Relaxed structures: amorphous Ta62Hf20Y18 oxide

A learned potential made each cell by melting and quenching, and DFT then relaxed it at 0 K.

A cell of the glass, with its volume free (Hf6O71Ta20Y6), relaxed in r2SCAN+rVV10:
103
Lattice="11.0336 0 0 0 11.0336 0 0 0 11.0336" pbc="T T T"
O 6.307 5.761 0.104
O 2.538 8.827 0.07
O 9.127 10.596 0.098
O 10.315 1.752 0.179
O 6.543 1.801 0.411
O 9.838 5.618 0.444
Ta 10.266 3.786 0.503
Y 6.013 8.608 0.538
Ta 6.41 3.78 0.632
O 1.098 3.74 1.016
Hf 1.662 7.32 1.081
Ta 9.521 9.037 1.135
O 5.071 10.597 1.182
Hf 8.97 0.953 1.584
O 4.569 3.572 1.579
O 1.797 10.975 1.659
O 7.565 10.049 1.849
O 0.257 8.597 1.911
O 2.98 5.983 1.97
O 9.473 3.013 2.125
O 0.399 6.079 2.2
O 5.308 7.778 2.411
O 6.796 4.033 2.544
O 8.955 7.788 2.517
O 10.109 10.668 2.476
Ta 6.178 0.033 2.77
O 2.501 8.385 2.875
O 7.552 1.362 3.044
Y 1.435 4.31 3.184
Ta 3.853 7.164 3.29
O 4.848 1.465 3.429
Ta 10.449 7.068 3.447
Hf 1.008 10.189 3.387
Ta 5.087 3.446 3.479
O 1.224 1.546 3.788
O 3.187 3.2 3.944
O 4.593 5.289 4.032
Y 8.45 3.624 4.146
O 9.418 5.701 4.199
O 5.939 10.024 4.211
O 0.141 8.567 4.435
O 2.773 10.564 4.363
O 10.81 3.602 4.498
Ta 3.1 1.312 4.71
O 0.945 5.956 4.652
O 6.218 3.37 5.092
O 3.952 7.349 5.217
O 10.957 10.918 5.175
Ta 0.21 1.862 5.461
O 9.201 1.956 5.466
O 8.371 8.342 5.535
O 6.505 6.25 5.928
Ta 10.747 5.237 5.974
Ta 4.721 5.777 6.008
O 4.387 1.693 6.087
Hf 10.103 9.212 6.09
O 1.956 1.58 6.214
Y 6.629 9.626 6.255
O 3.085 4.61 6.405
O 8.969 4.812 6.433
O 6.797 0.862 6.531
O 10.28 7.099 6.483
O 0.535 3.599 6.731
Hf 8.185 6.754 6.974
O 8.691 10.458 6.981
Ta 5.795 2.507 7.052
Ta 8.599 1.369 7.204
O 4.639 9.376 7.204
O 10.691 1.395 7.406
O 5.257 4.351 7.54
O 7.599 2.899 7.697
O 4.433 6.733 7.736
O 0.814 5.767 7.788
Ta 2.011 4.282 7.887
O 7.412 8.318 7.976
O 10.629 9.109 8.044
O 2.03 8.228 8.294
Ta 3.842 8.541 8.582
O 5.355 1.616 8.731
O 7.046 5.785 8.672
O 9.482 6.625 8.835
Ta 0.26 7.449 8.923
O 1.791 2.702 9.038
O 9.081 1.012 9.072
Ta 5.249 5.606 9.245
Y 8.714 9.644 9.182
Ta 10.952 1.714 9.328
O 3.17 4.99 9.271
O 10.538 3.586 9.608
O 4.025 10.209 9.698
O 1.046 0.222 9.888
O 4.839 7.468 9.968
O 6.616 10.284 9.963
O 5.169 3.84 10.147
Ta 5.418 0.611 10.321
O 1.183 6.57 10.324
Hf 8.276 6.075 10.366
O 10.484 8.476 10.504
O 3.579 1.315 10.933
Y 3.022 3.442 10.913
O 8.142 3.936 10.906
O 8.074 8.006 11.028
Ta 2.455 10.721 11.011

A cell of the glass, with its volume free (Hf7O69Ta19Y5), relaxed in r2SCAN+rVV10:
100
Lattice="10.7615 0 0 0 10.7615 0 0 0 10.7615" pbc="T T T"
O 10.074 3.168 0.012
Y 6.919 9.218 0.018
O 5.125 5.119 0.064
O 10.366 6.808 0.217
O 9.558 0.532 0.378
Hf 3.125 5.03 0.407
O 7.07 2.956 0.527
O 1.375 1.603 0.664
O 3.329 8.793 1.101
O 4.758 1.016 1.211
O 8.172 5.147 1.395
O 0.523 9.652 1.369
Hf 6.304 4.843 1.719
O 8.563 8.15 1.705
Ta 6.476 1.329 1.765
O 2.128 3.912 1.813
Hf 9.595 6.288 1.996
O 7.178 10.179 2.033
O 6.088 6.871 2.192
O 3.322 6.056 2.333
O 8.488 1.933 2.371
Hf 1.801 8.465 2.355
Ta 1.84 1.988 2.502
O 5.794 3.042 2.587
O 0.847 6.667 2.62
Y 9.593 10.5 2.571
O 10.489 4.367 2.982
O 2.723 0.497 3.064
O 0.148 1.561 3.057
Ta 7.274 8.251 3.183
O 5.385 8.826 3.328
Ta 1.762 5.091 3.463
Ta 9.489 2.898 3.765
O 5.435 5.083 3.756
O 8.646 6.75 3.766
Ta 4.615 6.973 3.828
O 0.609 9.409 3.847
O 6.35 1.048 3.881
O 3.064 8.444 3.878
O 2.078 3.194 4.084
Y 4.426 10.551 4.168
O 7.996 3.963 4.256
O 8.13 9.558 4.323
Hf 5.984 3.252 4.619
O 3.132 5.728 4.72
O 6.421 7.234 4.729
O 9.124 1.124 4.774
O 4.319 2.144 5.112
O 0.684 5.503 5.103
Ta 7.518 0.318 5.446
Hf 7.843 6.038 5.499
Ta 1.46 9.476 5.532
O 10.435 3.053 5.568
O 4.314 7.374 5.844
O 1.44 0.897 5.878
O 5.887 10.042 5.944
Ta 2.742 2.308 6.14
O 1.708 7.722 6.086
O 3.355 9.917 6.083
O 7.059 2.15 6.181
O 6.391 4.605 6.228
O 8.492 7.631 6.419
O 2.352 4.12 6.537
O 10.667 9.663 6.51
Ta 2.839 6.224 6.648
Ta 0.087 4.586 6.678
O 8.999 4.905 6.86
Ta 4.792 8.934 7.115
O 8.296 10.559 7.069
Y 10.295 1.076 7.193
O 3.418 1.746 7.706
Ta 7.149 3.506 7.718
O 6.02 7.521 7.666
O 1.308 5.866 7.823
Ta 9.139 8.775 7.805
O 4.164 5.533 7.987
O 3.334 7.967 8.067
O 0.305 3.459 8.175
O 10.283 7.389 8.344
O 8.544 2.348 8.598
O 5.776 2.78 8.575
O 7.073 5.153 8.822
O 4.921 9.864 8.836
O 10.097 10.163 8.856
O 0.898 1.341 8.958
Ta 5.562 6.256 8.999
O 7.956 8.464 9.179
Ta 0.804 6.785 9.584
Y 4.401 1.376 9.659
O 1.386 8.635 9.759
Ta 1.072 2.98 9.947
Ta 3.424 8.761 9.981
O 2.799 10.58 9.988
O 3.043 3.187 10.165
O 1.226 4.921 10.235
O 5.264 7.75 10.223
O 2.763 6.78 10.271
Hf 0.674 10.531 10.293
Ta 8.572 2.042 10.518
O 6.979 0.666 10.571

A cell of the glass, with its volume free (Hf6O71Ta20Y6), relaxed in r2SCAN+rVV10:
103
Lattice="11.1586 0 0 0 11.1586 0 0 0 11.1586" pbc="T T T"
O 7.203 1.188 0.125
O 0.08 7.492 0.112
O 4.272 4.408 0.25
O 0.779 10.417 0.331
O 10.066 1.347 0.524
Ta 1.852 6.924 0.494
Y 2.681 0.565 0.611
O 8.035 7.037 0.866
Ta 10.012 3.244 1.012
O 9.59 5.257 1.015
O 9.523 9.649 0.998
O 1.921 5.208 1.34
Y 7.271 9.069 1.348
O 2.706 2.69 1.522
O 3.756 9.982 1.582
O 3.789 6.879 1.74
O 5.766 2.489 1.852
O 8.488 3.079 1.977
Ta 3.88 5.005 1.955
O 1.761 8.158 2.149
Hf 10.664 11.075 2.063
Hf 7.496 1.265 2.172
O 0.209 3.13 2.35
O 1.301 0.806 2.459
Ta 9.071 6.447 2.523
O 5.609 4.928 2.714
O 5.674 8.26 2.838
Ta 3.878 8.647 2.825
O 6.965 10.618 2.813
O 9.253 0.726 3.115
O 10.837 6.815 3.101
O 8.308 8.004 3.195
Ta 1.8 2.532 3.267
O 3.445 3.87 3.545
O 0.004 9.693 3.536
Ta 5.526 3.229 3.686
O 8.343 5.233 3.783
O 4.484 1.617 3.908
Ta 0.886 8.123 3.904
O 7.08 2.161 4.018
O 2.809 7.757 4.359
O 4.076 9.915 4.427
O 0.949 3.8 4.603
Y 6.882 8.952 4.693
O 2.215 1.234 4.799
Y 8.487 0.931 5.31
O 6.063 4.201 5.293
Ta 4.497 0.449 5.385
O 10.649 1.226 5.36
O 0.429 6.971 5.557
O 8.73 9.867 5.571
O 6.231 11.065 5.562
Ta 7.984 5.022 5.656
O 1.452 9.372 5.695
Ta 0.605 5.068 5.89
O 7.618 6.804 5.934
O 5.258 7.846 5.85
Ta 0.925 0.364 6.01
O 9.803 4.808 6.12
O 2.493 5.147 6.28
Hf 3.531 8.685 6.264
O 7.9 2.868 6.418
O 4.793 2.02 6.737
O 3.468 10.73 6.823
O 10.898 10.27 7.143
Ta 6.305 3.172 7.257
Ta 0.479 8.473 7.31
O 1.366 1.379 7.425
O 6.878 4.989 7.496
O 2.258 7.506 7.456
O 9.889 7.942 7.516
Ta 8.825 9.736 7.47
O 8.307 0.392 7.607
Hf 6.254 7.082 7.613
O 7.206 8.879 7.619
O 0.632 4.914 7.86
Ta 2.799 5.519 8.146
O 4.55 5.993 8.118
O 4.646 8.569 8.192
O 10.044 2.511 8.288
Y 3.204 1.393 8.522
O 3.073 3.71 8.737
O 6.588 2.508 8.971
Ta 10.469 4.077 9.083
O 9.402 5.646 9.143
O 0.764 8.904 9.121
O 7.055 6.862 9.486
O 9.444 10.084 9.484
Y 8.758 1.262 9.618
O 3.491 10.741 9.804
Ta 4.362 9.141 9.94
O 2.12 5.8 10.004
O 1.742 1.778 10.196
O 8.989 3.494 10.404
O 4.173 2.011 10.521
Ta 8.079 5.725 10.568
Hf 2.407 3.563 10.748
O 0.334 3.898 10.677
O 3.058 8.058 10.735
Ta 10.763 9.289 10.652
O 5.952 9.317 10.8
Hf 5.897 2.767 10.997
O 6.713 4.595 10.963

A cell of the glass, with its volume free (Hf6O71Ta20Y6), relaxed in r2SCAN+rVV10:
103
Lattice="11.0376 0 0 0 11.0376 0 0 0 11.0376" pbc="T T T"
O 9.94 0.101 0.241
O 4.631 9.233 0.275
O 4.229 1.138 0.484
O 1.851 9.131 0.51
Ta 3.246 10.452 0.538
O 1.339 0.613 0.613
O 8.003 1.643 0.688
Ta 0.963 2.391 0.917
O 6.864 7.557 0.95
Ta 0.136 9.656 1.139
O 9.228 6.295 1.218
O 0.55 4.848 1.318
O 3.749 5.945 1.331
Hf 6.527 9.524 1.356
O 6.077 3.029 1.685
O 2.522 2.992 1.854
O 8.329 10.033 1.91
Hf 9.119 0.804 2.276
O 0.06 8.092 2.275
Hf 2.274 5.016 2.405
O 3.03 10.884 2.39
O 10.973 2.157 2.485
O 6.65 5.344 2.631
Y 4.441 1.758 2.673
O 5.104 8.298 2.676
O 5.646 10.77 2.68
O 10.882 10.709 2.751
O 8.614 2.869 3.028
Hf 4.986 6.311 2.967
Ta 9.707 6.969 2.972
Ta 7.005 3.685 3.519
O 2.546 6.766 3.523
O 3.877 4.493 3.636
O 9.86 5.38 3.833
O 8.39 7.881 3.892
Ta 4.398 9.688 3.89
O 8.362 0.49 4.133
Y 1.635 0.405 4.243
O 1.323 4.424 4.152
O 2.433 9.274 4.218
O 5.829 2.426 4.261
Y 10.383 3.346 4.397
O 4.058 0.4 4.585
O 5.205 6.337 4.89
O 10.908 7.671 4.864
O 2.735 2.34 5.012
Ta 1.742 7.638 4.986
O 7.257 4.645 5.105
Ta 2.881 4.135 5.386
O 5.094 8.964 5.368
O 11.02 1.389 5.496
O 8.778 2.597 5.837
Hf 8.858 8.325 5.828
Ta 8.394 0.459 5.962
O 2.36 6.066 6.126
O 9.942 10.146 6.069
Y 4.832 1.581 6.234
O 4.591 4.085 6.273
O 7.497 9.824 6.334
Ta 6.09 5.614 6.369
O 1.899 11.029 6.439
O 7.284 7.141 6.504
O 2.405 8.426 6.651
O 6.931 1.413 6.911
O 1.638 3.872 7.074
Ta 0.127 0.341 7.15
O 4.806 6.637 7.426
O 9.782 7.609 7.393
O 4.65 10.571 7.432
Y 5.869 8.688 7.502
Ta 8.214 2.924 7.635
O 7.064 4.374 7.721
O 9.303 0.955 7.785
Hf 2.868 10.018 7.932
O 3.607 2.003 7.971
Ta 2.819 6.797 7.964
O 9.945 3.662 8.059
O 0.568 9.861 8.351
O 0.691 1.562 8.489
Ta 0.729 3.471 8.618
O 1.138 7.391 8.75
O 3.71 8.346 8.866
Ta 10.494 8.286 8.971
O 9.042 9.745 9.055
O 7.791 2.097 9.392
O 3.262 5.691 9.355
O 6.677 7.414 9.406
O 0.588 5.119 9.61
O 2.997 0.068 9.69
Ta 3.686 1.976 9.772
O 9.433 6.488 9.759
Ta 8.516 0.265 9.996
O 5.364 2.849 9.954
O 2.14 2.994 10.182
Y 4.585 6.927 10.568
O 6.972 10.484 10.575
O 10.644 3.056 10.712
Ta 7.635 6.441 10.681
O 8.449 4.379 10.811
O 6.2 5.167 10.795
Ta 10.301 5.039 10.939
O 10.352 8.572 10.882
Ta 6.902 3.159 11.018

A cell of the glass, with its volume free (Hf7O69Ta19Y5), relaxed in r2SCAN+rVV10:
100
Lattice="11.1409 0 0 0 11.1409 0 0 0 11.1409" pbc="T T T"
O 1.62 10.376 0.017
Ta 8.622 0.911 0.058
O 9.77 2.445 0.113
O 3.239 4.655 0.195
Ta 3.129 2.713 0.253
O 8.693 6.265 0.357
O 5.092 8.004 0.887
O 7.003 3.879 1.127
O 9.441 10.759 1.054
O 4.295 1.737 1.256
Ta 11.058 3.199 1.33
O 0.64 5.205 1.345
Hf 4.412 6.036 1.302
O 0.133 7.934 1.571
O 5.684 10.227 1.82
O 7.822 1.496 1.972
O 1.978 2.924 1.984
O 2.815 6.947 2.012
O 9.572 4.155 2.122
O 10.863 1.761 2.487
Y 8.781 6.518 2.484
Ta 1.05 6.613 2.535
Ta 5.913 8.453 2.648
Ta 7.932 3.321 2.812
O 5.712 6.474 2.789
O 7.732 8.427 2.807
O 3.986 4.463 2.935
Y 5.532 0.977 3.021
Y 9.355 0.265 3.197
O 6.281 2.905 3.748
O 7.718 5.015 3.654
O 10.509 6.304 3.69
O 3.515 1.623 3.8
Ta 2.662 3.409 3.776
O 10.467 9.59 3.801
O 1.437 4.875 4.062
O 4.975 8.836 4.199
O 9.02 2.467 4.332
O 1.398 7.566 4.346
O 7.321 0.226 4.447
Y 5.641 4.93 4.482
O 2.109 10.23 4.813
Ta 0.449 9.197 5.138
O 4.882 0.271 5.372
Ta 2.947 0.619 5.437
O 1.714 2.123 5.434
Ta 0.304 6.067 5.446
O 3.703 3.753 5.576
O 6.634 6.574 5.671
O 4.106 6.276 5.752
O 10.31 4.579 5.952
Hf 5.122 7.996 6.008
Ta 9.142 3.056 6.113
Ta 6.632 0.256 6.222
O 10.817 7.719 6.178
O 6.657 9.439 6.341
O 11.017 10.661 6.263
O 7.665 4.056 6.55
O 1.702 5.794 6.642
O 8.412 1.143 6.674
O 3.474 8.602 7.047
Ta 3.509 4.973 7.053
O 2.855 0.555 7.337
O 5.804 1.741 7.351
O 10.387 2.262 7.384
Hf 6.982 5.798 7.482
Y 1.396 2.233 7.746
O 5.278 4.788 7.743
O 9.054 9.705 7.651
Ta 9.995 0.245 7.773
O 5.927 7.598 7.934
O 8.431 7.18 8.129
Ta 7.402 8.944 8.21
O 6.691 10.837 8.274
O 2.342 4.005 8.386
O 0.541 0.431 8.693
Ta 2.876 7.996 8.713
O 3.248 6.154 8.767
O 1.363 9.119 8.815
Ta 5.937 1.351 9.203
O 7.808 5.057 9.303
O 9.195 0.336 9.504
O 10.849 5.484 9.484
Hf 2.439 10.912 9.463
O 7.429 2.449 9.727
Ta 9.307 6.475 9.792
O 3.863 9.06 9.84
O 4.512 0.179 9.851
O 2.572 1.717 9.89
Hf 1.655 5.162 10.021
O 10.006 8.207 10.032
O 7.023 8.91 10.05
O 4.994 2.95 10.125
O 1.746 7.195 10.439
Ta 6.56 4.137 10.494
O 6.756 0.331 10.839
O 1.074 3.357 10.818
O 5.533 5.644 10.789
Hf 0.547 8.738 10.915
Hf 5.494 9.803 10.956

A cell of the glass, with its volume free (Hf6O71Ta20Y6), relaxed in r2SCAN+rVV10:
103
Lattice="11.2261 0 0 0 11.2261 0 0 0 11.2261" pbc="T T T"
Ta 0.321 2.575 0.299
Ta 7.661 5.919 0.284
O 1.309 0.969 0.473
O 6.261 1.231 0.478
O 8.673 7.619 0.502
O 4.037 8.361 0.461
Hf 8.472 9.635 0.528
O 7.106 4.203 0.74
Ta 4.545 1.811 0.803
Y 8.224 2.322 0.761
O 1.769 3.717 0.905
O 3.877 11.141 0.971
O 11.217 6.474 1.257
O 6.532 9.601 1.279
O 5.966 6.464 1.379
O 8.741 0.221 1.451
O 2.738 5.95 1.463
O 4.646 3.556 1.626
Ta 4.206 7.065 1.722
O 10.517 2.846 1.817
Ta 2.121 0.158 2.069
O 9.694 9.16 2.132
Ta 9.882 7.163 2.192
O 8.462 5.886 2.275
O 3.272 1.729 2.446
O 2.239 9.547 2.397
O 0.19 0.251 2.621
Hf 2.866 4.102 2.609
Y 6.377 4.657 2.864
O 7.51 2.8 2.952
Ta 9.706 11.039 3.097
Hf 5.802 9.727 3.162
O 4.44 8.167 3.279
O 4.299 5.426 3.397
O 0.951 4.941 3.498
O 7.222 11.072 3.68
O 2.122 7.525 3.859
O 9.324 1.431 4.008
O 10.586 7.308 4.041
O 2.113 0.165 4.096
Y 11.026 3.005 4.06
O 4.366 10.706 4.071
O 2.266 2.988 4.225
Ta 7.275 1.573 4.379
Ta 2.613 9.43 4.353
O 5.425 2.053 4.506
O 6.604 8.487 4.525
O 9.562 9.924 4.586
Ta 1.028 6.348 4.706
Hf 3.511 1.507 4.852
O 6.723 5.538 4.859
O 9.7 4.404 5.023
Y 4.756 6.563 5.245
O 1.034 9.381 5.347
O 2.637 5.662 5.631
O 0.229 1.471 5.702
O 3.73 8.688 5.846
Hf 10.335 8.693 5.88
O 8.726 7.374 6.041
Hf 8.376 5.312 6.072
O 7.698 1.403 6.196
Ta 7.152 8.609 6.293
O 0.335 7.03 6.468
O 3.527 0.273 6.634
O 3.383 2.766 6.619
O 0.904 3.959 6.803
O 8.579 9.724 6.933
O 7.271 3.882 6.973
O 5.89 9.902 6.986
O 6.273 7.205 7.129
Ta 0.377 2.24 7.306
Ta 2.715 4.614 7.333
O 4.468 5.541 7.424
Ta 4.03 9.837 7.485
Ta 7.322 2.273 7.896
O 9.855 2.553 7.884
O 9.395 5.26 7.955
O 10.651 9.043 7.956
O 2.346 8.99 8.102
O 5.513 1.935 8.154
O 1.85 6.021 8.341
Ta 0.937 7.811 8.293
O 1.623 1.287 8.39
Ta 3.558 1.72 8.402
O 8.266 0.651 8.707
Ta 8.9 10.179 8.837
O 2.957 3.581 8.891
Ta 5.122 6.625 8.92
O 4.773 8.487 8.928
O 4.063 11.042 9.039
Ta 9.643 4.027 9.306
O 7.861 3.218 9.519
O 7.439 9.524 9.841
O 6.725 6.331 9.872
O 0.31 3.964 9.951
O 3.904 6.064 10.136
O 0.654 7.524 10.051
O 3.864 1.981 10.354
O 9.899 10.18 10.403
O 9.933 2.214 10.572
Y 5.126 9.941 10.73
O 9.247 5.17 10.78
Y 1.657 5.675 10.768
